Relaxed surfaces of Ti3AgS6 (P-31m)

Miller indices refer to the conventional cell with roughly a = 5.9 Å, c = 6.4 Å. A slab's termination, or an adsorbate's site, needn't be the most stable one. Unless it was free, the lattice is the bulk crystal's, which may come from another functional.

A (0001) slab (4 Ag, 24 S and 12 Ti atoms), relaxed in r2SCAN:
40
Lattice="5.9488 0 0 0 10.3036 0 0 0 27.4962" pbc="T T F"
Ag 0.011 0 7.618
S 3.919 0 9.126
S 1.015 1.77 9.128
S 3.97 3.44 9.132
S 0.986 5.152 9.135
S 3.97 6.864 9.132
S 1.015 8.534 9.128
Ti 5.933 3.471 10.549
Ti 2.968 5.152 10.519
Ti 5.933 6.833 10.549
Ti 0.007 0 10.6
Ti 2.993 1.755 10.558
Ti 2.993 8.548 10.558
S 2.012 0 11.958
S 4.953 1.738 11.977
S 1.968 3.418 11.97
S 4.972 5.152 11.987
S 1.968 6.886 11.97
S 4.953 8.566 11.977
Ag 2.95 5.152 13.742
Ag 0.024 0 13.754
S 3.951 0 15.509
S 1.006 1.734 15.526
S 3.97 3.414 15.519
S 0.962 5.152 15.538
S 3.97 6.89 15.519
S 1.006 8.57 15.526
Ti 2.99 1.681 16.947
Ti 5.93 3.396 16.938
Ti 2.967 5.152 16.896
Ti 5.93 6.907 16.938
Ti 2.99 8.622 16.947
Ti 0.006 0 16.977
S 1.989 0 18.361
S 4.953 1.712 18.364
S 1.96 3.382 18.368
S 5.004 5.152 18.37
S 1.96 6.922 18.368
S 4.953 8.592 18.364
Ag 2.964 5.152 19.878

A (0001) slab (2 Ag, 12 S and 6 Ti atoms), relaxed in r2SCAN with the first 7 atoms held:
20
Lattice="5.9488 0 0 -2.9744 5.1518 0 0 0 25.7182" pbc="T T F"
Ti 0 0 10.549
Ti 2.974 1.717 10.549
Ti 0 3.435 10.549
S 2.005 0 11.97
S -1.003 1.736 11.97
S 1.972 3.415 11.97
Ag 0 0 13.748
Ag 0 0 7.605
S 3.905 0 9.092
S 1.022 1.77 9.092
S -1.953 3.382 9.092
S 3.948 0 15.519
S 1 1.733 15.519
S -1.974 3.419 15.519
Ti 2.974 1.717 16.943
Ti 0 3.435 16.943
Ti 0 0 16.985
S 1.988 0 18.34
S -0.994 1.722 18.34
S 1.98 3.43 18.34

A (2-1-12) slab (5 Ag, 30 S and 15 Ti atoms), relaxed in r2SCAN:
50
Lattice="8.7363 0 0 0 10.3036 0 0 0 23.9287" pbc="T T F"
S 4.131 0 7.126
S 1.011 0 7.426
S 1.049 3.435 7.393
S 1.049 6.869 7.393
S 4.324 3.452 7.654
S 4.324 6.852 7.654
Ti 2.687 1.781 7.862
Ti 2.693 5.152 7.905
Ti 2.687 8.522 7.862
Ag 6.182 0 8.346
S 7.619 1.754 9.532
S 7.67 5.152 9.494
S 7.619 8.55 9.532
Ag 5.078 5.152 9.599
Ti 0.532 0 9.78
Ti 0.572 3.455 9.852
Ti 0.572 6.849 9.852
S 2.369 1.745 10.111
S 2.369 8.559 10.111
S 2.346 5.152 10.179
S 5.653 0 11.705
S 5.608 3.421 11.697
S 5.608 6.882 11.697
Ag 2.978 0 11.964
Ti 7.346 1.745 11.964
Ti 7.346 5.152 11.964
Ti 7.346 8.559 11.964
S 0.303 0 12.224
S 0.347 3.421 12.232
S 0.347 6.882 12.232
S 3.587 1.745 13.817
S 3.61 5.152 13.75
S 3.587 8.559 13.817
Ti 5.423 0 14.148
Ti 5.384 3.455 14.076
Ti 5.384 6.849 14.076
Ag 0.877 5.152 14.329
S 7.073 1.754 14.397
S 7.022 5.152 14.434
S 7.073 8.55 14.397
Ag 8.51 0 15.582
Ti 3.263 5.152 16.024
Ti 3.268 1.781 16.067
Ti 3.268 8.522 16.067
S 1.632 3.452 16.275
S 1.632 6.852 16.275
S 4.945 0 16.502
S 4.906 3.435 16.536
S 4.906 6.869 16.536
S 1.825 0 16.802

A (2-1-11) slab (8 Ag, 48 S and 24 Ti atoms), relaxed in r2SCAN:
80
Lattice="8.7363 0 0 3.4157 16.6429 0 0 0 25.4887" pbc="T T F"
S 3.566 16.512 8.028
S 4.299 5.304 8.149
S 8.371 10.952 8.123
S 2.332 2.579 8.206
S 10.445 13.632 8.226
S 6.381 8.079 8.261
S 3.844 9.935 8.95
S 6.468 1.677 8.956
Ti 8.931 2.075 8.956
S 8.482 4.434 9.006
Ti 2.139 4.823 8.993
S 1.801 7.218 9.024
Ti 4.235 7.5 8.961
Ti 6.261 10.258 8.953
S 5.856 12.713 8.96
Ti 8.25 13.144 9.013
S 7.841 15.521 8.987
Ti 10.218 15.89 8.955
Ag 4.046 14.371 9.254
Ag 4.495 3.141 9.624
Ag 10.465 11.224 9.565
S 0.449 1.844 11.197
S 2.449 4.588 11.248
S 4.466 7.305 11.216
S 6.548 10.158 11.21
S 10.519 15.671 11.201
S 8.524 12.914 11.261
Ti 6.648 1.529 11.429
Ti 8.723 4.273 11.464
Ti 2.018 7.034 11.453
Ti 4.036 9.823 11.451
Ti 6.055 12.577 11.478
Ti 8.059 15.361 11.466
S 4.292 1.101 11.649
S 3.675 12.197 11.642
S 5.697 14.97 11.624
S 6.341 3.907 11.655
S 8.394 6.634 11.656
S 10.393 9.41 11.658
Ag 6.415 8.063 12.714
Ag 3.712 16.438 12.775
S 7.053 1.224 13.832
S 9.107 3.95 13.833
S 2.419 6.757 13.84
S 6.452 12.304 13.847
S 8.47 15.091 13.83
S 4.429 9.53 13.865
Ti 4.693 0.824 14.036
Ti 6.724 3.585 14.025
Ti 2.068 9.139 14.023
Ti 4.071 11.924 14.011
Ti 6.091 14.677 14.038
Ti 8.8 6.329 14.06
S 4.262 3.27 14.241
S 10.339 11.587 14.228
S 2.245 0.553 14.273
S 6.262 6.014 14.292
S 8.344 8.83 14.287
S 3.578 14.343 14.278
Ag 2.216 4.716 15.865
Ag 8.398 13.276 15.923
Ag 6.08 10.13 16.235
Ti 2.476 0.358 16.527
S 4.91 0.64 16.465
Ti 4.572 3.035 16.496
S 6.966 3.424 16.482
Ti 6.516 5.783 16.533
S 8.979 6.181 16.533
Ti 8.645 8.611 16.534
S 2.286 8.98 16.502
Ti 10.613 11.357 16.476
S 4.271 11.787 16.529
Ti 3.866 14.243 16.536
S 6.283 14.565 16.539
S 3.746 16.421 17.228
S 2.412 2.554 17.339
S 4.379 5.279 17.283
S 8.418 10.869 17.263
S 10.492 13.548 17.366
S 6.56 7.989 17.46

A (11-22) slab (5 Ag, 30 S and 15 Ti atoms), relaxed in r2SCAN:
50
Lattice="8.7363 0 0 0 10.3036 0 0 0 26.8169" pbc="T T F"
S 8.609 1.749 7.522
S 8.609 8.554 7.522
S 7.599 5.152 7.984
Ti 0.173 0 9.017
Ti 0.007 3.341 9.149
Ti 0.007 6.963 9.149
S 2.404 0 9.495
S 2.291 3.452 9.494
S 2.291 6.851 9.494
Ag 5.9 5.152 9.769
S 8.3 1.699 10.762
S 8.3 8.605 10.762
S 8.39 5.152 10.925
Ti 2.003 5.152 11.248
Ag 6.427 0 11.338
Ti 2.073 1.708 11.281
Ti 2.073 8.596 11.281
S 4.423 1.737 11.659
S 4.412 5.152 11.702
S 4.423 8.567 11.659
S 1.606 0 12.877
S 1.691 3.374 12.953
S 1.691 6.93 12.953
Ti 4.051 0 13.408
Ti 4.051 3.391 13.408
Ag 8.419 5.152 13.408
Ti 4.051 6.913 13.408
S 6.496 0 13.94
S 6.411 3.374 13.864
S 6.411 6.93 13.864
S 3.689 5.152 15.115
S 3.678 1.737 15.157
S 3.678 8.567 15.157
Ag 1.674 0 15.479
Ti 6.029 1.708 15.536
Ti 6.029 8.596 15.536
Ti 6.099 5.152 15.569
S 8.447 5.152 15.892
S 8.538 1.699 16.054
S 8.538 8.605 16.054
Ag 2.201 5.152 17.047
S 5.697 0 17.322
S 5.81 3.452 17.323
S 5.81 6.851 17.323
Ti 8.094 3.341 17.668
Ti 8.094 6.963 17.668
Ti 7.929 0 17.8
S 0.503 5.152 18.832
S 8.229 1.749 19.295
S 8.229 8.554 19.295
